Relaxed surfaces of HfTi2C2Hg2 (R-3m)

Miller indices refer to the conventional cell with roughly a = 3.1 Å, c = 36.5 Å. A slab's termination, or an adsorbate's site, needn't be the most stable one. Unless it was free, the lattice is the bulk crystal's, which may come from another functional.

A (0001) slab (2 C, 1 Hf, 2 Hg and 2 Ti atoms), relaxed in r2SCAN:
7
Lattice="3.2021 0 0 -1.601 2.7731 0 0 0 24.453" pbc="T T F"
Hg 0 0 7.516
Ti 0 1.849 9.816
C 1.601 0.924 10.793
Hf 0 0 12.227
C 0 1.849 13.66
Ti 1.601 0.924 14.637
Hg 0 0 16.937

A (10-17) slab (10 C, 5 Hf, 10 Hg and 10 Ti atoms), relaxed in r2SCAN:
35
Lattice="3.2021 0 0 -1.601 13.6033 0 0 0 25.6955" pbc="T T F"
Hg 0 2.839 7.43
Ti 1.601 5.339 7.743
C 0 6.614 7.797
Hg 1.601 0.153 7.994
Hf 1.601 8.3 8.07
C 0 9.969 8.109
Ti 1.601 11.267 8.44
Ti 0 6.599 9.996
Hg 1.601 4.066 10.23
C 1.601 7.96 10.276
Hf 0 9.621 10.436
Hg 0 1.483 10.532
C 1.601 11.328 10.54
Ti 0 12.649 10.862
Ti 1.601 7.936 12.391
Hg 0 5.48 12.669
C 0 9.272 12.736
Hf 1.601 10.965 12.848
Hg 1.601 2.847 13.026
C 0 12.658 12.96
Ti 0 0.392 13.305
Ti 0 9.281 14.833
Hg 1.601 6.844 15.163
C 1.601 10.603 15.155
Hf 0 12.309 15.259
C 0 0.367 15.42
Hg 0 4.262 15.465
Ti 1.601 1.728 15.699
Ti 1.601 10.663 17.255
Hf 0 0.028 17.625
C 0 11.961 17.586
Hg 0 8.174 17.702
C 1.601 1.713 17.899
Ti 0 2.988 17.952
Hg 1.601 5.488 18.266

A (10-14) slab (8 C, 4 Hf, 8 Hg and 8 Ti atoms), relaxed in r2SCAN:
28
Lattice="3.2021 0 0 0 12.5241 0 0 0 25.4566" pbc="T T F"
Hg 0 4.821 7.36
Ti 1.601 7.146 8.044
C 0 8.382 8.303
Hf 1.601 9.984 8.863
C 0 11.601 9.203
Hg 0 2.752 9.692
Ti 1.601 0.302 9.753
Hg 1.601 5.449 10.258
Ti 0 7.963 10.463
C 1.601 9.25 10.98
Hf 0 10.854 11.434
C 1.601 12.503 11.835
Ti 0 1.221 12.398
Hg 1.601 3.663 12.538
Hg 0 6.405 12.919
Ti 1.601 8.847 13.059
C 0 10.089 13.621
Hf 1.601 11.739 14.022
C 0 0.818 14.476
Ti 1.601 2.105 14.994
Hg 0 4.619 15.198
Ti 0 9.766 15.704
Hg 1.601 7.316 15.765
C 1.601 10.991 16.253
Hf 0 0.084 16.593
C 1.601 1.686 17.154
Ti 0 2.922 17.412
Hg 1.601 5.247 18.096

A (1 0 -1 10) slab (10 C, 5 Hf, 10 Hg and 10 Ti atoms), relaxed in r2SCAN:
35
Lattice="3.2021 0 0 0 15.1204 0 0 0 25.168" pbc="T T F"
Hg 0 3.512 7.41
C 0 15.019 8.075
Ti 1.601 1.213 8.19
C 0 11.676 8.335
Hf 1.601 13.369 8.325
Hg 0 7.907 8.419
Ti 1.601 10.401 8.478
Hg 1.601 5.409 9.494
C 1.601 1.679 10.246
Ti 0 3.041 10.368
Hf 0 15.083 10.434
Ti 0 12.024 10.503
C 1.601 13.413 10.561
Hg 1.601 9.573 11.115
Hg 0 7.094 11.784
C 0 3.383 12.417
Ti 1.601 4.761 12.517
Hf 1.601 1.695 12.584
Ti 1.601 13.75 12.651
C 0 0.007 12.751
Hg 0 11.417 13.384
Hg 1.601 8.938 14.053
C 1.601 5.098 14.607
Hf 0 3.428 14.734
Ti 0 6.487 14.665
Ti 0 0.35 14.8
C 1.601 1.711 14.922
Hg 1.601 13.102 15.674
Ti 1.601 8.11 16.69
Hg 0 10.604 16.749
Hf 1.601 5.142 16.843
C 0 6.835 16.834
Ti 1.601 2.178 16.978
C 0 3.492 17.093
Hg 0 14.999 17.758

A (1 0 -1 34) slab (22 C, 11 Hf, 22 Hg and 22 Ti atoms), relaxed in r2SCAN with the first 50 atoms held:
77
Lattice="3.2021 0 0 0 33.629 0 0 0 30.7414" pbc="T T F"
Hf 0 0 11.917
C 0 3.96 11.907
C 0 29.669 11.928
Ti 0 7.776 12.275
Hg 1.601 14.64 12.434
Ti 1.601 28.444 12.546
Hf 1.601 2.592 12.904
C 1.601 6.552 12.893
C 1.601 32.26 12.914
Ti 1.601 10.368 13.262
Hg 0 17.231 13.42
Hg 1.601 24.172 13.374
Ti 0 31.036 13.533
C 0 1.223 13.901
Hf 0 5.183 13.891
C 0 9.144 13.88
Ti 0 12.96 14.249
Hg 1.601 19.823 14.407
Hg 0 26.764 14.361
Ti 1.601 -0.002 14.519
C 1.601 3.814 14.888
Hf 1.601 7.775 14.877
C 1.601 11.735 14.867
Ti 1.601 15.551 15.235
Hg 1.601 29.356 15.348
Hg 0 22.414 15.394
Ti 0 2.59 15.506
C 0 6.406 15.875
Hf 0 10.366 15.864
C 0 14.327 15.853
Ti 0 18.143 16.222
Hg 0 31.947 16.334
Hg 1.601 25.006 16.38
Ti 1.601 5.182 16.493
C 1.601 16.918 16.84
C 1.601 8.998 16.861
Hf 1.601 12.958 16.851
Ti 1.601 20.734 17.209
Hg 1.601 0.91 17.321
Hg 0 27.598 17.367
Ti 0 7.773 17.479
C 0 11.589 17.848
Hf 0 15.55 17.837
C 0 19.51 17.827
Ti 0 23.326 18.195
Hg 0 3.501 18.308
Ti 1.601 10.365 18.466
C 1.601 14.181 18.835
Hf 1.601 18.141 18.824
C 1.601 22.101 18.814
Hg 0 1.508 7.565
Hg 1.601 4.256 8.521
Ti 1.601 33.528 9.367
Hg 0 6.837 9.476
C 0 32.34 9.943
Ti 0 2.586 10.326
Hg 1.601 9.436 10.464
C 1.601 1.367 10.895
Hf 1.601 31.068 11.007
Ti 1.601 5.178 11.313
Hg 0 12.043 11.455
Ti 1.601 25.748 19.093
Hg 1.601 6.098 19.285
Ti 0 12.963 19.429
Hf 0 20.741 19.77
C 0 16.775 19.851
C 0 24.741 19.876
Hg 0 8.709 20.28
Ti 1.601 15.549 20.428
Hf 1.601 23.279 20.731
C 1.601 19.379 20.791
Hg 1.601 11.298 21.268
Ti 0 18.19 21.4
C 0 21.96 21.796
Hg 0 13.86 22.229
Ti 1.601 20.766 22.327
Hg 1.601 16.596 23.17

A (20-25) slab (16 C, 8 Hf, 16 Hg and 16 Ti atoms), relaxed in r2SCAN with the first 25 atoms held:
56
Lattice="3.2021 0 0 -1.601 24.3739 0 0 0 27.7101" pbc="T T F"
Hf 0 0 11.577
Ti 0 9.711 11.584
Ti 1.601 14.663 11.569
Hg 0 17.091 12.042
C 1.601 1.569 12.215
C 1.601 10.881 12.3
Hg 1.601 19.733 12.473
Ti 0 2.739 12.931
Hf 0 12.45 12.938
Ti 0 22.161 12.946
Hg 1.601 5.167 13.403
C 1.601 14.018 13.577
C 1.601 23.331 13.661
Hg 0 7.809 13.834
Hf 1.601 0.526 14.299
Ti 1.601 10.237 14.307
Ti 0 15.189 14.292
Hg 1.601 17.616 14.765
C 0 2.094 14.938
C 0 11.407 15.022
Hg 0 20.259 15.196
Ti 1.601 3.265 15.653
Hf 1.601 12.976 15.661
Ti 1.601 22.687 15.668
Hg 0 5.692 16.126
Ti 0 21.111 7.883
Hg 0 6.958 8.235
C 1.601 22.305 8.16
Hf 0 23.84 8.928
Ti 1.601 9.211 9.135
C 0 1.027 9.471
C 0 10.418 9.52
Hg 0 19.097 9.815
Ti 1.601 2.17 10.185
Hf 1.601 11.939 10.295
Ti 1.601 21.618 10.267
Hg 0 4.606 10.442
C 0 13.508 10.848
C 0 22.84 10.936
Hg 1.601 7.202 11.134
C 0 14.504 16.309
C 0 23.856 16.38
Hg 1.601 8.343 16.785
Hf 0 1.029 16.941
Ti 0 10.8 17.049
Ti 1.601 15.706 16.98
Hg 0 18.158 17.38
C 1.601 2.552 17.721
C 1.601 11.943 17.767
Ti 0 3.742 18.135
Hg 1.601 20.914 18.224
Hf 0 13.506 18.319
Hg 1.601 6.004 19.017
C 1.601 15.042 19.064
Ti 0 16.25 19.441
Hg 1.601 18.503 20.329

A (0 1 -1 11) slab (10 C, 5 Hf, 10 Hg and 10 Ti atoms), relaxed in r2SCAN with the first 21 atoms held:
35
Lattice="3.2021 0 0 1.601 15.7025 0 0 0 29.5739" pbc="T T F"
Hg 1.601 4.46 11.726
Ti 1.601 7.405 11.803
C 3.202 12.136 12.184
Hf 3.202 9.857 12.674
C 3.202 7.579 13.164
Ti 1.601 12.309 13.544
Hg 1.601 15.254 13.621
Hg 3.202 2.664 13.84
Ti 3.202 5.609 13.916
C 1.601 10.34 14.297
Hf 1.601 8.061 14.787
C 1.601 5.783 15.277
Ti 3.202 10.514 15.658
Hg 3.202 13.459 15.734
Hg 1.601 0.868 15.953
Ti 1.601 3.814 16.029
C 3.202 8.544 16.41
Hf 3.202 6.266 16.9
C 3.202 3.987 17.39
Ti 1.601 8.718 17.771
Hg 1.601 11.663 17.848
Hg 1.601 7.905 7.666
Ti 1.601 10.753 7.842
C 3.202 11.267 8.952
Hg 3.202 6.175 9.682
Ti 3.202 9.183 9.716
Hf 1.601 11.609 10.634
C 1.601 9.404 11.088
C 1.601 6.718 18.486
Hf 1.601 4.513 18.94
Ti 3.202 6.939 19.858
Hg 3.202 9.948 19.892
C 3.202 4.856 20.621
Ti 1.601 5.37 21.732
Hg 1.601 8.218 21.908

A (10-11) slab (8 C, 4 Hf, 8 Hg and 8 Ti atoms), relaxed in r2SCAN with the first 12 atoms held:
28
Lattice="3.2021 0 0 -1.601 12.0015 0 0 0 27.3512" pbc="T T F"
Ti 0 2.568 11.557
C 1.601 10.729 11.853
Hg 1.601 4.926 12.302
Hf 1.601 0.214 12.666
Hg 0 7.503 13.03
C 0 1.7 13.478
Ti 1.601 9.861 13.775
Ti 1.601 2.781 14.322
C 0 10.943 14.618
Hg 0 5.14 15.066
Hf 0 0.427 15.43
Hg 1.601 7.716 15.794
Hg 0 7.275 7.384
Ti 1.601 9.406 8.533
C 0 10.556 9.055
Hg 0 4.625 9.222
Hf 0 0.001 9.982
Hg 1.601 7.254 10.354
C 1.601 1.478 10.713
Ti 0 9.64 11.036
C 1.601 1.872 16.243
Ti 0 10.097 16.54
Ti 0 3.007 17.051
C 1.601 11.149 17.392
Hg 1.601 5.458 17.78
Hf 1.601 0.636 18.117
C 0 2.069 19.06
Ti 1.601 3.227 19.472

A (01-18) slab (10 C, 5 Hf, 10 Hg and 10 Ti atoms), relaxed in r2SCAN with the first 21 atoms held:
35
Lattice="3.2021 0 0 0 14.0665 0 0 0 30.1386" pbc="T T F"
C 1.601 6.041 11.884
Ti 0 1.307 12.218
Hg 0 12.45 12.585
Hf 1.601 3.862 12.71
Hg 0 9.34 12.836
Ti 0 6.417 13.203
C 1.601 1.683 13.537
C 0 4.583 14.243
Ti 1.601 13.915 14.577
Hg 1.601 10.992 14.943
Hf 0 2.404 15.069
Hg 1.601 7.882 15.195
Ti 1.601 4.959 15.562
C 0 0.225 15.896
C 1.601 3.125 16.602
Ti 0 12.457 16.936
Hg 0 9.534 17.302
Hf 1.601 0.946 17.428
Hg 0 6.425 17.554
Ti 0 3.501 17.921
C 1.601 12.833 18.255
Ti 0 4.039 7.795
Hg 0 1.204 8.033
C 1.601 4.7 8.821
Ti 1.601 2.75 9.887
Hg 1.601 13.845 10.301
Hf 0 5.29 10.435
C 0 3.177 11.209
C 0 1.63 18.93
Hf 0 13.584 19.704
Hg 1.601 5.029 19.838
Ti 1.601 2.057 20.251
C 1.601 0.108 21.318
Hg 0 3.603 22.105
Ti 0 0.768 22.344

A (10-10) slab (24 C, 12 Hf, 24 Hg and 24 Ti atoms), relaxed in r2SCAN with the first 42 atoms held:
84
Lattice="3.2021 0 0 0 35.8976 0 0 0 28.8654" pbc="T T F"
Ti 1.601 2.432 12.122
Ti 1.601 9.533 12.122
C 1.601 13.385 12.122
Hg 1.601 19.205 12.122
Hf 1.601 23.932 12.122
Hg 1.601 28.658 12.122
C 1.601 34.478 12.122
Hf 0 0 13.046
Hg 0 4.727 13.046
C 0 10.547 13.046
Ti 0 14.398 13.046
Ti 0 21.499 13.046
C 0 25.351 13.046
Hg 0 31.171 13.046
C 1.601 1.419 13.97
Hg 1.601 7.239 13.97
Hf 1.601 11.966 13.97
Hg 1.601 16.692 13.97
C 1.601 22.513 13.97
Ti 1.601 26.364 13.97
Ti 1.601 33.465 13.97
Ti 0 2.432 14.895
Ti 0 9.533 14.895
C 0 13.385 14.895
Hg 0 19.205 14.895
Hf 0 23.932 14.895
Hg 0 28.658 14.895
C 0 34.478 14.895
Hf 1.601 0 15.819
Hg 1.601 4.727 15.819
C 1.601 10.547 15.819
Ti 1.601 14.398 15.819
Ti 1.601 21.499 15.819
C 1.601 25.351 15.819
Hg 1.601 31.171 15.819
C 0 1.419 16.744
Hg 0 7.239 16.744
Hf 0 11.966 16.744
Hg 0 16.692 16.744
C 0 22.513 16.744
Ti 0 26.364 16.744
Ti 0 33.465 16.744
Ti 0 21.477 7.841
C 1.601 22.577 8.371
Ti 1.601 33.421 8.796
Hg 0 19.107 9.306
C 0 34.542 9.303
Hf 0 23.926 9.432
Ti 0 9.505 9.706
C 1.601 10.625 10.209
Ti 1.601 21.464 10.307
C 1.601 25.356 10.266
Hg 1.601 31.055 10.305
Hf 1.601 35.893 10.361
Hg 0 16.573 10.889
C 0 1.433 11.195
Hg 0 7.143 11.237
C 0 22.546 11.198
Ti 0 26.339 11.195
Ti 0 33.434 11.224
Hf 0 11.975 11.281
Ti 1.601 2.443 17.641
Hf 1.601 23.931 17.588
Hg 1.601 28.693 17.584
Ti 1.601 9.572 17.728
C 1.601 13.362 17.665
C 1.601 34.487 17.669
Hg 1.601 19.334 17.97
Hf 0 0.006 18.512
Hg 0 4.767 18.505
C 0 10.582 18.621
Ti 0 14.448 18.553
C 0 25.292 18.637
Hg 0 31.223 18.907
Ti 1.601 26.401 19.243
Hf 1.601 12.003 19.443
C 1.601 1.377 19.546
Hg 1.601 16.815 19.554
Hg 1.601 7.312 19.826
Ti 0 2.483 20.156
C 0 13.363 20.497
Hg 0 28.445 20.543
Ti 1.601 14.459 21.024
Hg 1.601 4.534 21.451

A (02-21) slab (16 C, 8 Hf, 16 Hg and 16 Ti atoms), relaxed in r2SCAN with the first 26 atoms held:
56
Lattice="3.2021 0 0 -1.601 23.9496 0 0 0 28.581" pbc="T T F"
C 1.601 13.197 11.805
Hg 1.601 19.012 12.03
Hf 1.601 23.735 12.212
Hg 0 4.509 12.395
C 0 10.325 12.619
Ti 0 14.174 12.768
Ti 0 21.269 13.042
C 1.601 1.168 13.191
Hg 1.601 6.984 13.415
Hf 1.601 11.707 13.598
Hg 1.601 16.43 13.78
C 1.601 22.246 14.005
Ti 0 2.145 14.153
Ti 0 9.241 14.428
C 0 13.09 14.576
Hg 0 18.905 14.801
Hf 0 23.628 14.983
Hg 1.601 4.402 15.166
C 1.601 10.218 15.39
Ti 1.601 14.066 15.539
Ti 1.601 21.162 15.813
C 0 1.061 15.962
Hg 0 6.877 16.186
Hf 0 11.6 16.369
Hg 0 16.323 16.551
C 0 22.139 16.776
Ti 0 21.446 7.84
C 1.601 22.525 8.413
Hg 0 19.024 9.215
Ti 0 9.393 9.255
Hf 0 23.833 9.524
C 1.601 10.488 9.804
Ti 1.601 21.34 10.306
C 0 1.28 10.412
Hg 0 6.976 10.676
Hg 0 16.429 10.695
Hf 0 11.808 10.915
C 0 22.386 11.234
Ti 1.601 2.226 11.378
Ti 1.601 9.317 11.686
Ti 1.601 2.047 16.896
Ti 1.601 9.17 17.261
C 1.601 12.959 17.344
Hf 1.601 23.53 17.672
Hg 0 4.336 17.853
Hg 1.601 18.918 17.882
C 0 10.146 18.192
Ti 0 14.011 18.271
C 1.601 0.907 18.762
Hf 1.601 11.534 19.068
Hg 1.601 6.831 19.263
Ti 0 1.988 19.414
Hg 1.601 16.338 19.361
C 0 12.854 20.173
Ti 1.601 13.929 20.743
Hg 1.601 3.988 20.785

A (01-12) slab (8 C, 4 Hf, 8 Hg and 8 Ti atoms), relaxed in r2SCAN with the first 12 atoms held:
28
Lattice="3.2021 0 0 0 12.1078 0 0 0 27.6185" pbc="T T F"
Hg 1.601 6.166 11.717
Ti 0 1.275 11.897
Hf 1.601 10.838 12.439
Ti 0 8.293 12.981
Hg 1.601 3.401 13.161
C 0 12.099 13.569
C 1.601 9.153 14.049
Hg 0 5.743 14.458
Ti 1.601 0.851 14.637
Hf 0 10.414 15.18
Ti 1.601 7.869 15.722
Hg 0 2.977 15.901
Ti 0 9.073 7.837
C 1.601 10.076 8.529
Hg 0 6.504 8.917
Hf 0 11.254 9.787
Hg 0 3.754 10.091
Ti 1.601 8.682 10.269
C 1.601 0.41 10.835
C 0 9.612 11.315
C 1.601 11.639 16.303
C 0 8.734 16.784
Ti 0 0.462 17.35
Hg 1.601 5.39 17.527
Hf 1.601 9.998 17.831
Hg 1.601 2.64 18.701
C 0 11.175 19.09
Ti 1.601 0.071 19.782
